Relaxed structures: P4/nmm LaOF(101) on R3m InSe(0001)

1 cell of LaOF(101) on 2 of InSe(0001), with [010] along [1-210]; the film is strained by −0.9% and −1.6% in the plane and +1.4% along its normal. The learned potential PET-MAD placed the film on the substrate, for up to three pairs of terminations. DFT then relaxed up to 6 Å on each side of the interface, with the rest of the substrate held and the rest of the film rigid, and the same atoms of each slab alone.

The interface (12 F, 12 In, 12 La, 12 O and 12 Se atoms), relaxed in r2SCAN+rVV10:
60
Lattice="4.022 0 0 0 6.9663 0 0 0 57.6" pbc="T T F"
Se 0.005 0.006 7.14
Se 2.016 3.489 7.14
In 0.005 2.328 8.413
In 2.016 5.812 8.413
In 0 2.322 11.209
In 2.011 5.805 11.209
Se 0 0 12.479
Se 2.011 3.483 12.479
Se 0 2.322 15.584
Se 2.011 5.805 15.584
In 2.011 1.161 16.853
In 0 4.644 16.853
In 2.011 1.161 19.641
In 0 4.644 19.641
Se 0 2.322 20.912
Se 2.011 5.805 20.912
Se 2.011 1.161 24.016
Se 0 4.644 24.016
In 0 0.003 25.275
In 2.011 3.484 25.287
In 4.022 0.013 28.057
In 2.011 3.475 28.079
Se 2.01 1.154 29.329
Se 0 4.652 29.297
O 2.008 3.51 31.959
F 4.019 6.928 31.97
La 4.018 4.478 32.677
La 2.008 1.325 32.883
O 4.019 2.344 33.634
F 2.008 5.806 33.669
O 2.008 1.193 35.272
F 4.019 4.676 35.254
La 4.017 2.21 36.018
La 2.007 5.991 36.248
O 4.019 0.045 36.986
F 2.007 3.522 36.993
F 4.018 2.388 38.648
O 2.007 5.865 38.653
La 4.019 6.876 39.39
La 2.007 3.709 39.62
F 2.007 1.231 40.365
O 4.019 4.719 40.359
F 4.018 0.097 42.02
O 2.007 3.574 42.025
La 4.019 4.585 42.763
La 2.007 1.418 42.992
O 4.019 2.428 43.731
F 2.007 5.906 43.737
O 2.007 1.282 45.398
F 4.018 4.771 45.393
La 4.016 2.298 46.135
La 2.006 6.087 46.369
O 4.019 0.129 47.115
F 2.009 3.619 47.135
F 4.019 2.488 48.706
O 2.007 5.947 48.741
La 4.016 6.964 49.498
La 2.008 3.826 49.725
F 2.008 1.357 50.417
O 4.018 4.792 50.431

The strained slab of P4/nmm LaOF(101) alone (12 F, 12 La and 12 O atoms), relaxed in r2SCAN+rVV10:
36
Lattice="4.022 0 0 0 6.9663 0 0 0 32" pbc="T T F"
O 2.007 3.503 6.784
F 4.018 6.921 6.785
La 4.016 4.467 7.481
La 2.006 1.32 7.699
O 4.018 2.339 8.449
F 2.007 5.8 8.481
O 2.007 1.188 10.08
F 4.018 4.671 10.056
La 4.017 2.207 10.829
La 2.006 5.986 11.055
O 4.018 0.04 11.795
F 2.006 3.518 11.801
F 4.017 2.383 13.456
O 2.006 5.861 13.461
La 4.018 6.871 14.199
La 2.006 3.705 14.429
F 2.006 1.226 15.174
O 4.018 4.715 15.167
F 4.017 0.092 16.829
O 2.006 3.569 16.834
La 4.018 4.58 17.571
La 2.006 1.413 17.801
O 4.018 2.423 18.54
F 2.006 5.901 18.546
O 2.006 1.278 20.206
F 4.017 4.767 20.201
La 4.015 2.293 20.943
La 2.005 6.082 21.178
O 4.018 0.124 21.923
F 2.008 3.614 21.944
F 4.018 2.483 23.515
O 2.006 5.942 23.55
La 4.015 6.959 24.307
La 2.007 3.821 24.533
F 2.007 1.353 25.225
O 4.017 4.787 25.239
